Relaxed structures from a DFT study of the aqueous cleavage of the Si-N bond of Si(NH2)2-NH in the ring Si(NH2)2NH(SiH2NH)2 (a cluster model of silicon nitride) by acid hydrolysis with H3O⁺; 3 further explicit waters

They can include metastable forms and fragments. Learned potentials proposed many of the starting structures.

The reactants' complex (20 H, 5 N, 4 O and 3 Si atoms, charge +1, singlet), relaxed in B3LYP-D4 in a continuum of water:
32
pbc="F F F"
N 0.332 1.338 0.989
Si 1.173 -0.205 0.45
N 2.673 0.394 -0.103
N 0.248 -0.877 -0.803
Si -0.869 -2.199 -0.721
N -1.191 -2.423 0.971
Si -0.029 -2.43 2.258
N 1.166 -1.268 1.78
O -2.673 1.354 -1.119
O -2.35 0.411 1.464
O 2.016 1.822 -2.537
O -0.286 2.745 -1.424
H 0.832 1.847 1.728
H 0.17 1.998 0.197
H 3.146 1.11 0.452
H 3.362 -0.289 -0.422
H 0.335 -0.42 -1.713
H -2.134 -1.869 -1.419
H -0.296 -3.412 -1.36
H -2.05 -2.942 1.174
H 0.63 -3.744 2.473
H -0.722 -2.064 3.518
H 1.987 -1.213 2.388
H -1.824 1.818 -1.308
H -2.552 0.712 0.544
H -2.697 0.61 -1.74
H -0.618 1.101 1.354
H -2.175 -0.545 1.377
H 1.913 1.161 -3.24
H 2.316 1.309 -1.746
H 0.511 2.463 -1.943
H -0.342 3.708 -1.517

The products' complex (20 H, 5 N, 4 O and 3 Si atoms, charge +1, singlet), relaxed in B3LYP-D4 in a continuum of water:
32
pbc="F F F"
N 2.301 -2.095 1.135
Si 0.703 -0.979 1.303
N -0.98 0.068 1.495
N 1.644 0.463 1.141
Si 1.282 2.137 0.892
N 0.342 2.354 -0.542
Si 0.714 1.726 -2.105
N -0.229 0.304 -2.442
O -2.847 0.582 -1.536
O 0.091 -1.76 -0.022
O 0.488 -1.674 2.803
O -2.607 -1.822 -0.299
H 2.055 -3.087 1.214
H -2.915 -2.544 -0.867
H -1.789 -0.554 1.598
H -1.184 0.65 0.673
H 2.653 0.312 1.161
H 2.605 2.805 0.832
H 0.475 2.729 1.988
H -0.509 2.912 -0.453
H 0.38 2.695 -3.175
H 2.176 1.464 -2.092
H -0.02 -0.512 -1.858
H -1.931 0.55 -1.936
H -0.89 -1.794 -0.157
H -0.259 0.009 -3.421
H 2.763 -1.982 0.228
H 3.006 -1.912 1.856
H -2.814 -0.987 -0.794
H -0.258 -1.403 3.356
H -0.994 0.69 2.311
H -3.454 0.656 -2.287

An intermediate (20 H, 5 N, 4 O and 3 Si atoms, charge +1, singlet), relaxed in B3LYP-D4 in a continuum of water:
32
pbc="F F F"
N 1.148 -1.221 1.179
Si 0.757 0.488 1.31
N -0.561 -0.042 2.764
N 1.93 1.027 0.003
Si 1.931 0.648 -1.645
N 0.312 1.28 -2.273
Si -0.593 2.136 -0.92
N -0.633 1.071 0.401
O -0.77 -2.315 -0.494
O -1.306 -0.934 -2.783
O 1.425 1.442 2.529
O -2.679 -1.711 1.42
H 2.063 -1.434 0.787
H -1.098 -1.486 -1.987
H -0.105 -0.51 3.552
H -1.02 0.786 3.152
H 2.778 1.5 0.315
H 2.981 1.367 -2.39
H 1.886 -0.783 -2.011
H -0.284 0.469 -2.594
H 0.132 3.408 -0.748
H -1.957 2.366 -1.436
H -2.072 -1.965 0.685
H -0.578 -3.259 -0.596
H -1.043 -1.473 -3.544
H -1.568 0.78 0.685
H 0.978 -1.838 1.972
H 0.434 1.888 -3.096
H -3.314 -1.099 1.018
H 2.152 2.022 2.266
H -1.309 -0.667 2.421
H -0.017 -1.939 0.057

An intermediate (20 H, 5 N, 4 O and 3 Si atoms, charge +1, singlet), relaxed in B3LYP-D4 in a continuum of water:
32
pbc="F F F"
N 1.428 -1.137 -1.353
Si 0.017 -0.861 -0.432
N -0.308 -2.814 -0.389
N -1.556 -0.543 -1.1
Si -2.68 0.595 -0.456
N -2.351 0.826 1.23
Si -0.933 0.448 2.148
N 0.019 -0.758 1.325
O 2.626 1.849 0.513
O 2.705 -0.286 2.18
O 0.045 2.264 -2.76
O 0.358 1.014 -0.464
H 2.025 -0.387 -1.686
H 1.751 -2.05 -1.656
H -0.43 -3.21 -1.328
H 0.456 -3.342 0.047
H -1.985 -1.289 -1.647
H -2.623 1.912 -1.152
H -4.053 0.065 -0.67
H -2.975 1.495 1.687
H -0.125 1.67 2.394
H -1.303 -0.109 3.474
H 0.225 1.469 -1.35
H 0.163 1.672 -3.52
H 3.263 -1.007 1.851
H 2.529 2.662 1.033
H -0.871 2.579 -2.834
H 1.785 -0.516 1.887
H -0.062 -1.661 1.796
H 2.792 1.129 1.175
H -1.159 -3.043 0.133
H 1.228 1.363 -0.076

An intermediate (20 H, 5 N, 4 O and 3 Si atoms, charge +1, singlet), relaxed in B3LYP-D4 in a continuum of water:
32
pbc="F F F"
N -2.607 0.795 -1.143
Si -0.801 0.504 -0.373
N -0.152 0.471 -1.991
N -0.949 1.955 0.578
Si 0.109 3.093 1.333
N 1.284 2.154 2.192
Si 1.307 0.448 2.09
N 1.027 0.107 0.34
O -0.114 -2.996 1.392
O 0.16 -2.234 -2.758
O 1.723 -2.65 -0.575
O -1.428 -0.889 0.264
H -2.704 1.678 -1.654
H -3.335 0.79 -0.421
H -0.691 0.903 -2.741
H 0.831 0.696 -2.136
H -1.912 2.286 0.647
H 0.82 3.991 0.384
H -0.729 3.944 2.214
H 2.108 2.621 2.573
H 0.222 -0.245 2.81
H 2.628 -0.077 2.49
H 1.716 0.668 -0.179
H -0.038 -1.289 -2.517
H -2.857 0.045 -1.795
H 0.277 -2.909 2.274
H -0.688 -2.698 -2.681
H 1.209 -2.61 -1.423
H 1.266 -0.869 0.087
H 2.558 -3.097 -0.776
H 0.649 -3.015 0.765
H -0.892 -1.573 0.73

An intermediate (20 H, 5 N, 4 O and 3 Si atoms, charge +1, singlet), relaxed in B3LYP-D4 in a continuum of water:
32
pbc="F F F"
N 0.81 0.658 -0.781
Si 0.355 -0.91 0.364
N -0.1 -2.546 1.394
N 1.78 -0.658 1.328
Si 2.117 0.761 2.251
N 0.693 1.746 2.142
Si -0.973 1.291 2.036
N -1.075 -0.079 0.958
O -1.267 0.94 -3.595
O 0.304 -1.886 -0.963
O 0.592 -1.049 -3.513
O -2.689 0.781 -1.273
H 0.886 1.531 -0.249
H -2.124 0.479 -0.52
H 0.613 -3.275 1.285
H -0.189 -2.364 2.398
H -0.035 -0.286 -3.598
H 2.48 0.338 3.629
H 3.236 1.591 1.731
H 0.856 2.752 2.221
H -1.584 0.886 3.329
H -1.71 2.476 1.532
H -1.818 -0.717 1.258
H -0.959 1.856 -3.667
H 0.456 -1.536 -1.878
H 1.466 -0.687 -3.727
H 1.71 0.525 -1.251
H 0.117 0.824 -1.517
H 2.233 -1.5 1.685
H -3.395 0.12 -1.336
H -0.982 -2.97 1.087
H -1.803 0.908 -2.761

An intermediate (20 H, 5 N, 4 O and 3 Si atoms, charge +1, singlet), relaxed in B3LYP-D4 in a continuum of water:
32
pbc="F F F"
N 1.122 -1.251 2.417
Si 0.234 -0.569 0.78
N -0.609 0.693 1.866
N -0.557 -2.084 0.579
Si -1.831 -2.767 -0.389
N -1.742 -2 -1.934
Si -0.663 -0.716 -2.264
N -0.641 0.246 -0.737
O 2.453 1.264 -1.845
O 1.741 -0.177 0.283
O 0.396 2.659 -1.287
O 0.152 3.246 1.194
H 1.764 -2.017 2.185
H 1.703 -0.532 2.862
H -0.286 1.683 1.64
H -1.625 0.45 -0.516
H 0.266 3.101 0.184
H -1.589 -4.229 -0.439
H -3.179 -2.552 0.199
H -2.468 -2.207 -2.621
H -1.166 0.125 -3.367
H 0.738 -1.115 -2.495
H -0.226 1.23 -0.948
H -1.629 0.697 1.732
H 0.488 -1.61 3.14
H 1.028 3.498 1.524
H -0.222 -2.803 1.223
H 1.972 0.331 -0.546
H -0.105 3.156 -1.949
H 1.683 1.928 -1.716
H -0.467 0.571 2.875
H 3.263 1.749 -1.628

An intermediate (20 H, 5 N, 4 O and 3 Si atoms, charge +1, singlet), relaxed in B3LYP-D4 in a continuum of water:
32
pbc="F F F"
N -1.816 -0.856 -0.634
Si -0.053 0.101 -0.623
N 1.692 1.074 -0.432
N -0.847 1.564 -1.118
Si -0.768 3.13 -0.391
N -0.567 2.804 1.307
Si -1.03 1.342 2.059
N -0.086 -0.013 1.253
O 3.036 -1.162 -2.53
O 0.448 -3.475 -0.416
O 0.622 -1.054 -1.47
O -0.743 -2.698 1.922
H -2.584 -0.428 -0.106
H -0.273 -3.082 1.136
H 2.427 0.419 -0.145
H 1.753 1.871 0.212
H -0.223 -2.976 2.691
H 0.387 3.96 -0.809
H -2.023 3.838 -0.737
H -0.107 3.505 1.891
H -2.43 0.948 1.816
H -0.667 1.335 3.486
H 0.875 0 1.621
H 2.112 -1.118 -2.139
H 1.35 -3.815 -0.319
H -0.439 -0.957 1.559
H -1.736 -1.825 -0.313
H -2.138 -0.918 -1.606
H -1.67 1.435 -1.707
H 0.55 -2.573 -0.85
H 1.977 1.422 -1.354
H 2.971 -1.799 -3.256
